Relaxed surfaces of GdMn6Ge6 (P6/mmm)

Miller indices refer to the conventional cell with roughly a = 5.2 Å, c = 8.1 Å. A slab's termination, or an adsorbate's site, needn't be the most stable one. Unless it was free, the lattice is the bulk crystal's, which may come from another functional.

A (10-10) slab (3 Gd, 18 Ge and 18 Mn atoms, net moment 27.6 μB), relaxed in r2SCAN with the first 13 atoms held:
39
Lattice="5.1661 0 0 0 8.2002 0 0 0 27.3106" pbc="T T F"
Gd 2.583 0 12.164
Mn 0 2.07 12.164
Ge 2.583 2.832 12.164
Ge 2.583 5.368 12.164
Mn 0 6.131 12.164
Ge 0 0 13.655
Ge 0 4.1 13.655
Mn 1.292 2.07 14.401
Mn 3.875 2.07 14.401
Mn 1.292 6.131 14.401
Mn 3.875 6.131 14.401
Ge 2.583 0 15.147
Ge 2.583 4.1 15.147
Gd 0 0 7.514
Mn 2.583 2.143 7.535
Mn 2.583 6.057 7.535
Ge 0 2.833 7.716
Ge 0 5.367 7.716
Ge 2.583 0 9.003
Ge 2.583 4.1 9.228
Mn 1.293 2.044 9.943
Mn 3.873 2.044 9.943
Mn 1.293 6.156 9.943
Mn 3.873 6.156 9.943
Ge 0 0 10.616
Ge 0 4.1 10.601
Ge 0 2.841 16.602
Ge 0 5.36 16.602
Gd 0 0 16.696
Mn 2.583 2.074 16.657
Mn 2.583 6.126 16.657
Ge 2.583 4.1 18.306
Ge 2.583 0 18.366
Mn 1.249 2.057 18.972
Mn 3.918 2.057 18.972
Mn 1.249 6.143 18.972
Mn 3.918 6.143 18.972
Ge 0 4.1 19.671
Ge 0 0 19.793

A (10-11) slab (3 Gd, 18 Ge and 18 Mn atoms, net moment 30.1 μB), relaxed in r2SCAN:
39
Lattice="5.1661 0 0 2.5831 9.3413 0 0 0 25.9477" pbc="T T F"
Ge 2.583 8.045 7.471
Ge 5.166 4.493 7.768
Mn 2.583 5.465 7.765
Mn 1.308 0.78 7.957
Mn 3.859 0.78 7.957
Ge 2.583 2.943 8.304
Gd 5.166 7.243 8.768
Ge 5.166 2.218 9.679
Mn 1.307 4.341 10.012
Mn 3.859 4.341 10.012
Mn 2.583 9.033 10.061
Ge 2.583 6.535 10.281
Ge 2.583 0.272 10.416
Ge 2.583 2.555 11.607
Ge 5.166 5.812 11.585
Mn 5.166 3.245 12.01
Mn 3.875 7.933 12.004
Mn 6.457 7.933 12.004
Ge 5.166 0.729 12.351
Gd 2.583 5.056 12.974
Ge 2.583 0.041 13.596
Mn 1.291 2.178 13.943
Mn 3.875 2.178 13.943
Mn 5.166 6.867 13.938
Ge 2.583 7.557 14.341
Ge 5.166 4.3 14.362
Ge 5.166 0.498 15.531
Ge 2.583 3.577 15.667
Mn 2.583 1.078 15.886
Mn 3.859 5.771 15.936
Mn 6.473 5.771 15.936
Ge 5.166 7.893 16.269
Gd 5.166 2.868 17.179
Ge 2.583 7.168 17.644
Mn 3.859 9.331 17.991
Mn 6.474 9.331 17.991
Mn 2.583 4.647 18.182
Ge 5.166 5.618 18.179
Ge 2.583 2.067 18.477

A (0001) slab (2 Gd, 12 Ge and 12 Mn atoms, net moment 15.7 μB), relaxed in r2SCAN with the first 10 atoms held:
26
Lattice="5.1661 0 0 -2.5831 4.474 0 0 0 30.5124" pbc="T T F"
Mn 2.583 0 13.86
Mn -1.292 2.237 13.86
Mn 1.292 2.237 13.86
Ge 0 0 14.622
Ge 2.583 1.491 15.89
Ge 0 2.983 15.89
Ge 0 0 17.158
Mn 2.583 0 17.921
Mn -1.292 2.237 17.921
Mn 1.292 2.237 17.921
Ge 2.583 1.491 7.567
Ge 0 2.983 7.567
Ge 0 0 8.992
Mn 2.583 0 9.686
Mn -1.292 2.237 9.686
Mn 1.292 2.237 9.686
Gd 0 0 11.811
Ge 2.583 1.491 11.78
Ge 0 2.983 11.78
Gd 0 0 19.998
Ge 2.583 1.491 19.968
Ge 0 2.983 19.968
Mn 2.583 0 22.152
Mn -1.292 2.237 22.152
Mn 1.292 2.237 22.152
Ge 0 0 22.928

A (20-21) slab (5 Gd, 30 Ge and 30 Mn atoms, net moment 50.4 μB), relaxed in r2SCAN with the first 26 atoms held:
65
Lattice="5.1661 0 0 2.5831 16.9998 0 0 0 25.811" pbc="T T F"
Ge 2.583 7.519 11.287
Ge 5.166 13.09 11.261
Mn 1.292 5.326 11.462
Mn 3.875 5.326 11.462
Mn 2.583 13.826 11.462
Ge 5.166 3.171 11.647
Gd 5.166 15.822 12.006
Ge 2.583 11.474 12.366
Mn 5.166 0.819 12.551
Mn 3.875 9.319 12.551
Mn 6.458 9.319 12.551
Ge 5.166 7.126 12.726
Ge 2.583 1.555 12.752
Ge 2.583 4.002 13.419
Ge 2.583 15.43 13.445
Mn 5.166 4.737 13.62
Mn 3.875 13.237 13.62
Mn 6.458 13.237 13.62
Ge 5.166 11.082 13.805
Gd 2.583 6.734 14.164
Ge 5.166 2.386 14.524
Mn 1.292 0.23 14.709
Mn 3.875 0.23 14.709
Mn 5.166 8.73 14.709
Ge 2.583 9.466 14.91
Ge 5.166 15.037 14.884
Gd 2.584 16.944 7.609
Ge 5.163 12.684 8.02
Mn 2.583 2.101 8.131
Ge 2.584 8.394 8.148
Mn 3.894 10.515 8.129
Mn 6.436 10.516 8.13
Ge 5.166 2.651 8.469
Ge 5.167 16.684 8.941
Mn 2.583 5.966 9.095
Ge 5.166 5.088 9.189
Mn 3.89 14.488 9.221
Mn 6.44 14.487 9.221
Ge 2.584 12.332 9.351
Gd 5.167 7.899 9.613
Ge 2.583 3.567 10.234
Mn 1.293 1.384 10.418
Mn 3.873 1.384 10.418
Mn 2.583 9.941 10.403
Ge 2.583 16.24 10.524
Ge 5.166 10.615 10.619
Ge 2.583 11.957 15.548
Mn 1.291 4.148 15.773
Mn 3.876 4.148 15.773
Ge 5.166 6.289 15.772
Mn 5.166 12.62 15.76
Ge 2.583 1.983 15.939
Gd 2.583 14.694 16.549
Ge 5.165 10.246 16.828
Ge 5.166 0.552 16.995
Mn 1.332 8.089 16.979
Mn 3.835 8.088 16.979
Mn 5.167 16.606 17.091
Ge 2.583 5.86 17.209
Ge 5.166 3.034 17.747
Mn 3.854 12.085 18.028
Mn 6.479 12.085 18.027
Ge 5.166 14.197 18.011
Mn 2.582 3.449 18.1
Ge 2.585 9.931 18.152

A (11-20) slab (4 Gd, 24 Ge and 24 Mn atoms, net moment 47.2 μB), relaxed in r2SCAN:
52
Lattice="8.2002 0 0 0 8.948 0 0 0 25.7122" pbc="T T F"
Mn 2.147 2.452 7.515
Mn 6.054 6.496 7.515
Ge 4.091 1.384 8.701
Ge 0.036 1.557 8.655
Ge 8.165 7.391 8.655
Ge 4.109 7.564 8.701
Mn 6.217 0.047 8.75
Gd 0 4.474 8.807
Mn 1.983 8.901 8.75
Ge 2.849 4.392 9.065
Ge 5.351 4.556 9.065
Mn 6.114 2.327 10.073
Mn 2.086 6.621 10.073
Mn 2.087 2.205 10.275
Mn 6.113 6.743 10.275
Gd 0 0 11.4
Ge 0.002 3.061 11.521
Ge 8.198 5.887 11.521
Ge 2.838 0.025 11.592
Ge 4.097 3.038 11.565
Mn 2.062 4.485 11.557
Mn 6.138 4.463 11.557
Ge 4.103 5.91 11.565
Ge 5.362 8.923 11.592
Mn 6.161 2.197 12.8
Mn 2.04 6.75 12.8
Mn 2.04 2.276 12.913
Mn 6.161 6.671 12.913
Ge 4.103 1.436 14.147
Ge 5.362 4.449 14.12
Ge 2.838 4.499 14.12
Ge 4.097 7.512 14.147
Mn 2.062 0.011 14.155
Ge 8.198 1.413 14.191
Ge 0.002 7.535 14.191
Mn 6.138 8.937 14.155
Gd 0 4.474 14.312
Mn 6.113 2.269 15.438
Mn 2.087 6.679 15.438
Mn 2.086 2.147 15.639
Mn 6.114 6.801 15.639
Ge 5.351 0.082 16.648
Ge 2.849 8.866 16.648
Gd 0 0 16.905
Ge 4.109 3.09 17.011
Mn 1.983 4.427 16.962
Mn 6.217 4.521 16.962
Ge 4.091 5.858 17.011
Ge 8.165 2.917 17.057
Ge 0.036 6.031 17.057
Mn 6.054 2.022 18.198
Mn 2.147 6.926 18.198

A (11-22) slab (5 Gd, 30 Ge and 30 Mn atoms, net moment 49.2 μB), relaxed in r2SCAN:
65
Lattice="8.948 0 0 0 9.6919 0 0 0 26.2867" pbc="T T F"
Mn 0 0.487 7.659
Ge 4.474 0.892 8.255
Gd 0 6.927 8.505
Ge 1.563 2.201 8.619
Ge 7.385 2.201 8.619
Mn 2.423 4.622 8.599
Mn 6.524 4.622 8.599
Ge 2.992 7.119 8.598
Ge 5.956 7.119 8.598
Mn 2.241 9.482 8.76
Mn 6.707 9.482 8.76
Ge 4.474 3.08 9.522
Mn 0 3.867 9.692
Mn 4.474 8.662 9.858
Ge 0 9.276 10.269
Gd 4.474 5.617 10.841
Ge 1.46 5.624 10.867
Ge 7.488 5.624 10.867
Ge 3.055 0.728 10.967
Ge 5.893 0.728 10.967
Mn 2.241 3.155 10.96
Mn 6.706 3.155 10.96
Mn 2.217 8.027 10.962
Mn 6.731 8.027 10.962
Ge 0 1.783 11.602
Mn 4.474 2.432 12.086
Mn 0 7.319 12.052
Ge 4.474 7.952 12.451
Gd 0 4.184 13.143
Ge 3.04 4.184 13.143
Ge 5.908 4.184 13.143
Mn 2.233 6.626 13.117
Mn 6.715 6.626 13.117
Ge 1.48 9.03 13.143
Ge 7.468 9.03 13.143
Mn 2.233 1.742 13.17
Mn 6.715 1.742 13.17
Ge 4.474 0.417 13.836
Mn 0 1.05 14.235
Mn 4.474 5.937 14.201
Ge 0 6.586 14.684
Mn 2.217 0.342 15.325
Mn 6.731 0.342 15.325
Mn 2.241 5.214 15.326
Mn 6.706 5.214 15.326
Ge 3.055 7.641 15.319
Ge 5.893 7.641 15.319
Ge 1.46 2.745 15.419
Ge 7.488 2.745 15.419
Gd 4.474 2.752 15.446
Ge 0 8.785 16.018
Mn 4.474 9.399 16.429
Mn 0 4.502 16.595
Ge 4.474 5.289 16.765
Mn 2.241 8.579 17.526
Mn 6.707 8.579 17.526
Ge 2.992 1.25 17.689
Ge 5.956 1.25 17.689
Mn 2.423 3.747 17.688
Mn 6.524 3.747 17.688
Ge 1.563 6.168 17.668
Ge 7.385 6.168 17.668
Gd 0 1.442 17.782
Ge 4.474 7.477 18.031
Mn 0 7.882 18.628
